Relaxed structures from a DFT study of an N vacancy near the interface of SiO2 on Si3N4

They can include metastable forms and reference structures, such as a clean host or a free molecule. Learned potentials proposed many of the starting structures, and made any amorphous part.

A periodic cell (H11N80O75Si97, charge -3), relaxed in r2SCAN:
263
Lattice="11.3 0 0 0 11.3 0 0.0291 0.0511 25.4063" pbc="T T T"
O 6.279 10.129 0.1
Si 6.84 8.605 0.229
O 8.982 5.979 0.327
O 10.468 10.608 0.278
Si 1.093 7.941 0.37
Si 3.186 9.773 0.37
N 10.697 7.927 0.529
Si 9.662 2.308 0.625
O 11.158 2.946 0.753
O 5.007 5.912 0.811
N 4.125 8.356 0.849
Si 1.195 1.979 0.991
N 1.658 9.425 1.016
Si 6.15 4.809 1.095
N 3.823 11.198 1.066
N 8.358 3.176 1.249
Si 3.56 3.757 1.201
Si 1.518 5.833 1.19
Si 5.542 10.946 1.254
Si 9.998 6.652 1.421
N 6.325 1.066 1.582
O 2.614 2.492 1.56
N 5.144 3.514 1.718
N 9.298 0.951 1.767
N 11.219 5.507 1.845
N 6.613 7.974 1.822
Si 10.619 11.188 1.839
Si 7.82 1.664 2.024
N 2.746 4.978 2.091
N 0.668 0.945 2.197
N 7.137 5.305 2.422
Si 5.029 8.457 2.389
Si 5.584 2.183 2.72
Si 1.277 9.372 2.734
Si 8.107 3.943 2.787
N 5.242 10.104 2.77
N 9.153 7.104 2.901
N 10.925 9.946 2.908
Si 3.808 11.105 2.876
Si 7.402 6.945 2.955
H 10.267 9.195 3.068
N 1.353 7.853 3.307
N 7.148 2.583 3.375
Si 11.06 4.686 3.372
H 3.455 7.241 3.546
N 2.429 10.385 3.527
N 4.372 1.323 3.608
N 0.966 3.502 3.607
N 9.568 3.903 3.686
Si 2.453 4.387 3.688
N 4.406 7.56 3.702
Si 0.753 1.787 3.814
H 9.748 1.852 4.093
N 10.537 1.387 4.505
Si 9.704 6.718 4.53
N 2.461 5.766 4.63
N 11.198 5.982 4.585
N 6.839 7.394 4.566
Si 1.348 7.015 4.704
N 3.504 3.625 4.838
N 1.999 1.267 4.909
Si 3.569 1.97 5.058
N 8.47 5.557 5.113
Si 1.958 10.832 5.132
H 7.502 2.464 5.195
Si 5.251 7.262 5.166
Si 9.121 4.035 5.429
N 0.408 10.492 5.696
Si 10.369 0.374 5.829
N 9.306 7.791 5.826
N 8.17 2.71 5.93
Si 3.324 5.045 5.872
Si 7.819 6.863 5.907
N 4.882 5.723 6.008
H 5.62 10.785 6.088
N 3.123 10.181 6.219
N 1.901 7.696 6.254
N 9.012 10.7 6.268
H 10.991 4.933 6.351
N 4.251 1.599 6.602
N 10.263 4.287 6.631
N 5.104 8.338 6.553
Si 3.379 8.56 6.819
Si 4.414 11.166 6.824
Si 9.372 9.097 6.886
N 2.324 5.147 7.314
N 10.79 0.863 7.389
Si 5.834 5.296 7.4
N 7.032 6.592 7.377
Si 0.43 10.67 7.417
Si 7.545 2.498 7.52
N 6.141 3.58 7.544
Si 1.895 6.775 7.74
N 7.759 9.182 7.73
Si 8.081 10.917 7.75
N 6.885 0.862 7.823
Si 6.37 8.18 7.85
N 10.832 9.287 7.932
Si 4.752 2.593 8.025
N 1.688 0.218 8.218
Si 10.324 3.769 8.23
N 0.656 3.138 8.255
N 3.236 7.667 8.33
N 8.972 2.723 8.512
N 4.379 10.798 8.51
Si 0.568 1.483 8.553
Si 2.029 4.037 8.598
N 4.972 5.536 8.842
N 3.351 3.083 8.864
N 0.63 6.946 8.914
Si 5.732 0.383 9.143
N 8.915 11.187 9.229
Si 0.326 8.608 9.289
Si 4.356 7 9.446
Si 2.768 10.93 9.416
N 10.26 4.869 9.55
N 5.663 8.146 9.467
N 5.289 1.927 9.582
H 5.32 4.939 9.583
Si 9.434 1.501 9.669
N 1.776 9.519 9.867
N 11.094 1.375 10.091
H 9.454 4.749 10.145
N 1.76 4.851 10.109
Si 0.288 5.742 10.166
N 6.456 10.666 10.284
Si 3.742 2.212 10.373
N 2.962 0.767 10.617
Si 8.029 11.204 10.684
N 10.918 8.707 10.846
Si 5.841 9.167 10.834
N 8.334 1.607 10.98
N 3.893 6.485 11.031
H 8.81 7.068 10.985
Si 2.951 4.994 11.316
Si 1.153 9.331 11.466
Si 0.641 1.324 11.691
N 3.722 3.468 11.662
Si 9.991 7.564 11.709
N 11.175 6.262 11.799
O 6.99 8.749 11.945
N 4.436 9.17 11.907
Si 3.728 7.639 12.295
N 0.827 10.736 12.305
N 8.581 10.809 12.282
N 2.022 8.047 12.415
Si 8.853 1.241 12.559
O 2.232 5.421 12.737
N 10.433 1.708 12.759
Si 1.15 6.629 12.902
O 5.583 4.672 12.997
Si 7.336 9.96 13.01
N 5.97 11.056 13.072
Si 4.418 3.523 13.264
N 9.591 8.175 13.272
Si 4.493 10.236 13.315
H 10.116 9.033 13.438
O 3.163 11.092 13.619
O 7.786 1.721 13.714
O 5.166 2.184 13.718
N 4.631 7.027 13.753
Si 1.56 10.804 13.802
Si 5.976 5.937 13.918
O 7.435 6.72 13.89
Si 6.318 1.132 14.017
Si 11.29 1.957 14.153
O 0.982 3.225 14.37
O 0.793 6.874 14.492
Si 8.393 7.937 14.467
O 3.474 3.793 14.624
N 7.516 9.418 14.649
O 0.805 0.629 14.678
O 1.366 9.477 14.739
N 4.786 9.517 14.911
Si 4.455 7.894 15.231
O 10.169 2.202 15.316
O 6.162 5.163 15.353
Si 1.453 8.04 15.433
O 6.283 0.489 15.53
Si 2.154 3.321 15.467
Si 6.226 10.143 15.628
O 2.976 7.631 15.802
O 9.107 7.731 15.917
O 2.371 1.876 16.266
O 5.539 7.387 16.369
O 1.534 4.371 16.61
Si 6.28 5.981 16.728
O 10.437 5.726 16.837
Si 10.211 1.974 16.878
O 0.792 8.178 16.917
Si 9.266 6.773 17.2
O 0.041 0.921 17.345
O 8.723 1.512 17.259
O 7.775 6.124 17.345
O 6.174 9.904 17.257
Si 1.648 0.859 17.36
Si 0.166 4.645 17.468
O 1.931 10.529 17.516
O 10.575 3.321 17.682
O 5.462 5.128 17.795
Si 1.176 9.204 18.123
O 4.68 2.754 18.296
Si 7.942 1.751 18.627
O 9.628 7.49 18.63
Si 5.819 10.721 18.607
O 4.361 0.116 18.695
O 2.249 1.523 18.728
O 7.249 3.22 18.679
Si 5.764 3.877 18.748
O 11.048 9.679 18.749
O 6.801 0.663 18.785
O 0.486 5.157 18.962
Si 3.824 1.604 19.059
O 2.003 8.358 19.291
Si 9.935 8.806 19.537
O 9.013 1.444 19.794
O 8.512 9.53 19.788
O 5.979 9.793 19.939
O 5.635 4.55 20.209
O 3.731 6.487 20.269
Si 0.679 4.905 20.538
O 3.964 2.093 20.594
Si 2.408 7.406 20.572
O 1.802 3.74 20.657
Si 7.312 9.771 20.867
O 1.236 6.358 21.039
O 10.557 8.671 21.044
Si 4.731 5.522 21.13
Si 8.922 0.907 21.314
O 10.614 4.423 21.328
Si 3.074 3.129 21.456
O 7.621 11.234 21.549
O 10.203 11.277 21.657
O 2.79 8.316 21.866
O 3.898 4.426 22.002
O 5.677 6.44 22.042
O 7.18 8.614 21.989
O 8.87 2.323 22.115
Si 10.789 9.85 22.166
Si 9.994 3.445 22.507
O 1.055 10.091 22.478
O 2.558 2.175 22.633
Si 6.724 7.329 22.896
O 11.201 2.491 22.987
Si 2.125 9.063 23.144
O 8.03 6.426 23.244
O 10.067 9.333 23.499
Si 1.373 2.672 23.588
O 1.508 4.333 23.598
O 9.337 4.3 23.721
O 1.338 8.037 24.123
O 3.19 9.819 24.116
O 3.51 6.459 24.178
Si 8.322 5.353 24.444
N 6.033 7.75 24.4
Si 2.506 5.179 24.587
H 9.474 1.842 24.684
O 1.527 1.674 24.849
O 3.574 3.996 25.001
O 6.91 4.759 25.011
Si 9.946 9.247 25.108
Si 4.624 7.138 25.186
O 8.408 8.861 25.319

A periodic cell (H11N80O75Si97, charge -2, net moment 1 μB), relaxed in r2SCAN:
263
Lattice="11.3 0 0 0 11.3 0 0.0291 0.0511 25.4063" pbc="T T T"
O 6.269 10.13 0.109
Si 6.831 8.606 0.232
O 8.978 5.969 0.326
O 10.462 10.607 0.276
Si 1.084 7.938 0.37
Si 3.177 9.772 0.374
N 10.687 7.927 0.531
Si 9.649 2.307 0.622
O 11.144 2.945 0.76
O 5 5.91 0.812
N 4.114 8.354 0.854
Si 1.184 1.981 0.991
N 1.648 9.422 1.02
Si 6.143 4.805 1.091
N 3.811 11.197 1.077
Si 3.551 3.755 1.208
Si 1.51 5.83 1.192
N 8.342 3.171 1.252
Si 5.53 10.943 1.263
Si 9.988 6.65 1.418
N 6.312 1.062 1.597
O 2.6 2.493 1.569
N 5.135 3.512 1.726
N 9.287 0.949 1.765
N 6.602 7.975 1.827
Si 10.609 11.187 1.833
N 11.21 5.507 1.852
Si 7.809 1.66 2.028
N 2.738 4.978 2.1
N 0.659 0.945 2.199
N 7.126 5.303 2.423
Si 5.016 8.455 2.391
Si 5.574 2.182 2.73
Si 1.262 9.371 2.733
Si 8.094 3.94 2.785
N 5.229 10.1 2.781
N 9.141 7.101 2.903
N 10.911 9.947 2.908
Si 3.797 11.101 2.883
Si 7.388 6.941 2.952
H 10.254 9.191 3.052
N 1.338 7.856 3.314
N 7.14 2.58 3.385
Si 11.047 4.685 3.373
H 3.435 7.247 3.546
N 2.415 10.382 3.536
N 4.36 1.321 3.627
N 0.954 3.503 3.617
N 9.554 3.902 3.691
Si 2.44 4.388 3.694
N 4.388 7.557 3.706
Si 0.74 1.787 3.809
H 9.733 1.85 4.056
N 10.516 1.395 4.493
Si 9.687 6.717 4.528
N 2.445 5.767 4.641
N 11.181 5.981 4.595
N 6.821 7.387 4.571
Si 1.328 7.014 4.704
N 1.976 1.264 4.923
N 3.483 3.622 4.858
Si 3.549 1.966 5.068
N 8.457 5.553 5.119
Si 1.936 10.829 5.13
H 7.472 2.47 5.208
Si 5.234 7.254 5.163
Si 9.102 4.031 5.426
N 0.375 10.483 5.679
Si 10.335 0.373 5.8
N 9.283 7.791 5.828
N 8.137 2.717 5.947
Si 3.305 5.046 5.878
Si 7.8 6.855 5.906
N 4.869 5.714 6.022
N 3.103 10.183 6.233
H 5.6 10.764 6.243
H 10.968 4.936 6.336
N 1.878 7.705 6.259
N 8.976 10.708 6.266
N 4.218 1.601 6.635
N 10.246 4.287 6.629
N 5.083 8.327 6.561
Si 3.36 8.558 6.815
Si 9.333 9.099 6.876
Si 4.355 11.175 6.886
N 2.301 5.169 7.324
N 10.76 0.872 7.361
Si 5.814 5.298 7.415
N 7.019 6.588 7.386
Si 0.388 10.663 7.388
Si 7.53 2.508 7.54
N 6.121 3.576 7.605
Si 1.872 6.794 7.745
N 7.732 9.19 7.735
Si 6.352 8.174 7.847
Si 8.051 10.922 7.751
N 6.858 0.881 7.88
N 10.795 9.293 7.935
Si 4.727 2.59 8.052
N 1.666 0.214 8.154
Si 10.308 3.787 8.227
N 0.641 3.154 8.261
N 3.211 7.687 8.343
Si 0.569 1.494 8.478
N 8.972 2.725 8.52
Si 2.006 4.068 8.6
N 4.306 10.842 8.599
N 3.329 3.119 8.87
N 4.949 5.549 8.854
N 0.612 6.962 8.934
Si 5.713 0.388 9.186
N 8.918 11.185 9.215
Si 0.286 8.621 9.29
Si 4.336 7.018 9.447
Si 2.682 10.961 9.402
N 5.649 8.159 9.47
Si 9.455 1.488 9.644
N 10.251 4.872 9.56
H 5.315 4.971 9.601
N 5.189 1.896 9.65
N 1.743 9.545 9.859
N 11.135 1.326 10.043
H 9.427 4.777 10.134
N 1.742 4.854 10.13
Si 0.272 5.752 10.179
N 6.47 10.668 10.295
Si 3.648 2.269 10.381
N 2.625 0.913 10.601
Si 8.053 11.201 10.681
Si 5.856 9.165 10.839
N 10.92 8.719 10.873
N 8.402 1.598 10.989
N 3.885 6.5 11.04
H 8.812 7.083 10.998
Si 2.94 5.019 11.331
Si 0.75 1.092 11.52
Si 1.178 9.29 11.458
N 3.684 3.475 11.688
Si 9.989 7.569 11.731
N 11.172 6.269 11.816
O 7.007 8.746 11.945
N 4.447 9.191 11.914
Si 3.746 7.652 12.307
N 0.938 10.736 12.284
N 8.642 10.78 12.261
N 2.028 8.045 12.41
Si 8.979 1.204 12.538
N 10.6 1.633 12.7
O 2.231 5.428 12.758
Si 1.15 6.632 12.917
O 5.587 4.711 12.961
Si 7.386 9.953 13.007
N 6.029 11.065 13.062
Si 4.466 3.532 13.259
N 9.606 8.172 13.297
Si 4.553 10.248 13.329
H 10.137 9.021 13.476
O 3.221 11.125 13.606
O 7.917 1.676 13.707
O 5.291 2.219 13.659
N 4.644 7.049 13.755
Si 1.634 10.783 13.819
Si 5.988 5.953 13.914
O 7.446 6.734 13.897
Si 6.416 1.143 13.996
Si 0.022 1.913 14.164
O 1.095 3.121 14.263
O 0.817 6.879 14.506
Si 8.408 7.939 14.493
O 3.532 3.759 14.625
O 0.84 0.588 14.667
N 7.549 9.431 14.652
O 1.435 9.452 14.717
N 4.822 9.534 14.916
Si 4.489 7.909 15.243
O 10.211 2.218 15.297
O 6.165 5.16 15.335
Si 2.194 3.279 15.439
O 6.337 0.512 15.511
Si 1.491 8.028 15.455
Si 6.266 10.167 15.634
O 3.014 7.633 15.823
O 9.119 7.738 15.938
O 2.396 1.847 16.253
O 5.587 7.391 16.356
O 1.514 4.332 16.535
Si 6.303 5.968 16.719
O 10.465 5.731 16.824
Si 10.221 1.976 16.871
O 0.809 8.187 16.917
O 8.729 1.521 17.231
Si 9.286 6.762 17.21
O 0.057 0.925 17.317
O 7.802 6.094 17.326
O 6.192 9.921 17.253
Si 1.665 0.855 17.37
Si 0.182 4.636 17.448
O 1.937 10.527 17.521
O 10.573 3.325 17.667
O 5.473 5.125 17.781
Si 1.183 9.205 18.139
O 4.686 2.761 18.298
Si 7.954 1.757 18.612
O 9.645 7.471 18.64
Si 5.827 10.732 18.609
O 4.367 0.123 18.686
O 2.257 1.535 18.726
O 7.261 3.226 18.665
Si 5.775 3.881 18.747
O 11.047 9.672 18.745
O 6.809 0.674 18.768
O 0.539 5.132 18.934
Si 3.835 1.611 19.065
O 2.012 8.359 19.294
Si 9.939 8.796 19.544
O 9.032 1.437 19.767
O 8.511 9.511 19.783
O 5.984 9.799 19.934
O 5.646 4.56 20.202
O 3.734 6.484 20.27
Si 0.695 4.896 20.524
O 3.975 2.088 20.6
Si 2.413 7.402 20.577
O 1.819 3.735 20.659
Si 7.316 9.771 20.866
O 1.233 6.355 21.021
O 10.565 8.668 21.047
Si 4.739 5.523 21.132
Si 8.934 0.908 21.295
O 10.622 4.417 21.302
Si 3.087 3.125 21.465
O 7.63 11.239 21.528
O 10.211 11.276 21.644
O 2.787 8.31 21.872
O 3.913 4.422 22.004
O 5.678 6.447 22.042
O 7.176 8.623 21.994
O 8.876 2.328 22.087
Si 10.79 9.852 22.168
Si 9.996 3.45 22.489
O 1.056 10.091 22.482
O 2.563 2.174 22.639
Si 6.72 7.335 22.899
O 11.201 2.496 22.98
Si 2.123 9.061 23.148
O 8.027 6.435 23.248
O 10.059 9.338 23.497
Si 1.371 2.674 23.585
O 1.508 4.335 23.595
O 9.331 4.303 23.702
O 1.331 8.036 24.126
O 3.185 9.817 24.122
O 3.503 6.458 24.182
Si 8.317 5.352 24.437
N 6.025 7.753 24.403
Si 2.501 5.177 24.589
H 9.462 1.846 24.679
O 1.518 1.679 24.85
O 3.567 3.994 25.008
O 6.907 4.756 25.01
Si 9.937 9.246 25.106
Si 4.617 7.137 25.188
O 8.4 8.861 25.323

A periodic cell (H11N80O75Si97, charge +1), relaxed in r2SCAN:
263
Lattice="11.3 0 0 0 11.3 0 0.0291 0.0511 25.4063" pbc="T T T"
O 8.393 8.793 0.016
O 6.291 10.138 0.132
O 9.021 5.926 0.339
N 10.752 7.885 0.328
Si 6.84 8.614 0.263
Si 3.232 9.768 0.349
O 10.479 10.592 0.28
O 1.814 6.712 0.354
Si 9.646 2.268 0.644
O 11.124 2.943 0.814
O 4.974 5.895 0.809
N 4.158 8.358 0.849
N 1.674 9.379 0.897
Si 1.173 1.995 1.009
Si 6.154 4.81 1.109
N 3.817 11.18 1.097
Si 3.561 3.849 1.183
N 8.336 3.129 1.265
Si 5.543 10.932 1.293
Si 10.047 6.658 1.362
O 2.592 2.586 1.491
N 6.305 1.059 1.613
N 9.298 0.9 1.798
N 5.122 3.538 1.76
N 6.609 7.953 1.836
Si 10.64 11.141 1.848
N 11.262 5.553 1.913
Si 1.56 6.226 1.876
Si 7.811 1.625 2.061
N 2.736 5.004 2.15
N 0.701 0.902 2.196
N 7.153 5.304 2.425
Si 5.033 8.427 2.404
Si 1.317 9.238 2.582
Si 5.556 2.176 2.734
Si 8.089 3.918 2.788
N 10.986 9.799 2.836
N 5.232 10.068 2.804
N 9.189 7.136 2.864
Si 3.787 11.041 2.895
Si 7.429 6.944 2.952
N 1.506 7.583 3.041
H 10.272 9.09 2.968
N 7.126 2.57 3.399
Si 11.04 4.648 3.382
H 3.639 6.904 3.513
N 2.408 10.214 3.514
N 4.335 1.282 3.622
N 0.945 3.45 3.629
N 9.556 3.874 3.695
Si 2.456 4.273 3.712
N 4.416 7.513 3.715
Si 0.737 1.726 3.808
H 9.742 1.858 4.059
N 10.5 1.32 4.444
Si 9.702 6.733 4.509
N 2.475 5.686 4.623
N 11.209 6.007 4.584
N 6.861 7.39 4.575
Si 1.388 6.932 4.678
N 1.979 1.172 4.891
N 3.481 3.548 4.893
Si 3.546 1.89 5.085
N 8.485 5.563 5.081
Si 1.917 10.742 5.1
H 7.456 2.482 5.194
Si 5.28 7.221 5.167
Si 9.091 4.032 5.431
N 0.351 10.424 5.659
Si 10.309 0.328 5.77
N 9.311 7.782 5.83
N 8.112 2.73 5.945
Si 3.329 4.994 5.889
Si 7.83 6.845 5.912
N 4.888 5.674 6.003
N 1.895 7.69 6.173
N 3.096 10.154 6.229
N 8.948 10.69 6.256
H 10.924 4.992 6.362
H 5.572 10.703 6.384
N 10.225 4.312 6.637
N 5.098 8.289 6.553
N 4.191 1.56 6.665
Si 3.384 8.53 6.782
Si 9.328 9.09 6.88
Si 4.305 11.151 6.952
N 10.763 0.863 7.305
N 2.295 5.159 7.309
Si 5.813 5.274 7.418
N 7.033 6.553 7.381
Si 0.382 10.648 7.37
Si 7.504 2.499 7.535
N 6.094 3.549 7.631
Si 1.852 6.787 7.708
N 7.729 9.163 7.731
Si 8.011 10.902 7.735
Si 6.361 8.139 7.849
N 6.827 0.877 7.903
N 10.79 9.291 7.939
N 1.657 0.209 8.143
Si 4.705 2.56 8.079
Si 10.285 3.802 8.233
N 0.617 3.161 8.264
N 3.187 7.684 8.304
Si 0.56 1.499 8.409
N 8.959 2.723 8.496
Si 1.991 4.071 8.602
N 4.245 10.852 8.679
N 4.922 5.545 8.837
N 3.295 3.094 8.874
N 0.607 6.95 8.916
Si 5.693 0.376 9.227
N 8.907 11.171 9.177
Si 0.265 8.603 9.291
Si 4.317 7.019 9.434
Si 2.624 10.964 9.43
N 5.639 8.148 9.457
Si 9.429 1.472 9.584
N 10.247 4.864 9.58
H 5.301 4.988 9.596
N 5.127 1.866 9.701
N 1.721 9.543 9.869
N 11.113 1.277 9.972
N 1.745 4.846 10.138
H 9.405 4.818 10.136
Si 0.275 5.744 10.19
N 6.492 10.646 10.29
Si 3.592 2.297 10.409
N 2.442 0.989 10.669
Si 8.079 11.176 10.666
Si 5.885 9.139 10.839
N 10.921 8.678 10.883
N 8.454 1.58 10.975
N 3.886 6.502 11.035
H 8.814 7.034 11.035
Si 2.948 5.026 11.343
Si 0.67 0.862 11.376
Si 1.19 9.211 11.465
N 3.685 3.477 11.708
N 11.193 6.249 11.834
Si 9.989 7.53 11.761
O 7.057 8.733 11.93
N 4.483 9.18 11.912
N 8.721 10.753 12.228
Si 3.779 7.644 12.322
N 0.958 10.674 12.283
N 2.051 8.019 12.417
Si 9.091 1.17 12.487
N 10.792 1.593 12.602
O 2.251 5.411 12.777
Si 1.17 6.611 12.942
O 5.609 4.731 12.978
Si 7.452 9.936 12.995
N 6.101 11.063 13.034
Si 4.525 3.524 13.259
N 9.62 8.137 13.325
Si 4.618 10.251 13.314
H 10.189 8.955 13.529
O 3.263 11.122 13.54
O 5.407 2.23 13.596
O 8.051 1.643 13.669
N 4.659 7.061 13.776
Si 1.7 10.738 13.814
Si 6.521 1.147 13.953
Si 5.99 5.952 13.966
O 7.453 6.72 13.974
Si 0.1 1.873 14.149
O 1.157 3.086 14.227
O 0.86 6.871 14.531
Si 8.421 7.937 14.532
O 0.916 0.56 14.644
O 3.591 3.705 14.624
N 7.585 9.442 14.646
O 1.504 9.427 14.719
N 4.859 9.561 14.907
O 10.226 2.139 15.214
Si 4.525 7.938 15.262
Si 2.237 3.279 15.429
O 6.105 5.158 15.401
O 6.415 0.539 15.474
Si 1.539 8.014 15.485
Si 6.307 10.198 15.621
O 3.063 7.643 15.868
O 9.133 7.793 15.981
O 2.376 1.866 16.285
O 5.639 7.432 16.368
O 1.563 4.384 16.467
Si 10.202 2.003 16.813
O 10.517 5.797 16.805
Si 6.321 5.999 16.76
O 0.839 8.201 16.933
O 8.683 1.678 17.204
Si 9.311 6.785 17.224
O 6.194 9.973 17.24
O 11.315 0.941 17.305
O 7.843 6.08 17.313
Si 1.624 0.882 17.393
Si 0.227 4.674 17.374
O 10.613 3.369 17.536
O 1.918 10.563 17.547
O 5.508 5.245 17.916
Si 1.16 9.24 18.146
O 4.623 2.826 18.293
Si 7.925 1.837 18.609
Si 5.822 10.783 18.591
O 4.356 0.176 18.682
O 6.798 0.731 18.739
O 9.659 7.464 18.674
O 11.014 9.698 18.724
O 2.215 1.569 18.759
O 7.193 3.286 18.781
Si 5.703 3.926 18.799
O 0.588 5.101 18.886
Si 3.801 1.648 19.05
O 1.967 8.411 19.342
Si 9.929 8.816 19.543
O 9.02 1.493 19.741
O 8.499 9.522 19.78
O 5.971 9.848 19.917
O 5.375 4.477 20.305
O 3.63 6.526 20.393
Si 0.634 4.923 20.476
O 3.951 2.131 20.611
Si 2.282 7.455 20.627
O 1.833 3.832 20.714
Si 7.3 9.807 20.846
O 1.111 6.381 21.011
O 10.576 8.724 21.047
O 10.576 4.416 21.238
Si 4.694 5.623 21.182
Si 8.916 0.947 21.261
Si 3.023 3.098 21.467
O 7.622 11.274 21.506
O 10.209 11.34 21.614
O 5.726 6.451 22.048
O 2.6 8.277 21.983
O 7.158 8.661 21.985
O 8.868 2.348 22.083
Si 10.745 9.917 22.161
O 3.803 4.519 22.256
Si 9.961 3.488 22.461
O 0.989 10.158 22.583
O 2.552 2.223 22.7
Si 6.76 7.384 22.908
O 11.214 2.624 22.993
O 8.059 6.484 23.266
Si 2.005 9.085 23.265
O 9.961 9.4 23.468
Si 1.348 2.721 23.657
O 9.307 4.328 23.676
O 1.641 4.38 23.772
Si 3.17 4.933 23.843
O 3.681 6.453 24.012
O 3.223 9.798 24.101
Si 8.325 5.372 24.438
N 6.061 7.768 24.416
H 9.494 1.817 24.691
O 1.473 1.671 24.864
O 3.792 3.994 24.966
O 6.909 4.789 25.018
Si 9.912 9.266 25.076
Si 4.66 7.149 25.186
Si 1.113 8.156 25.288
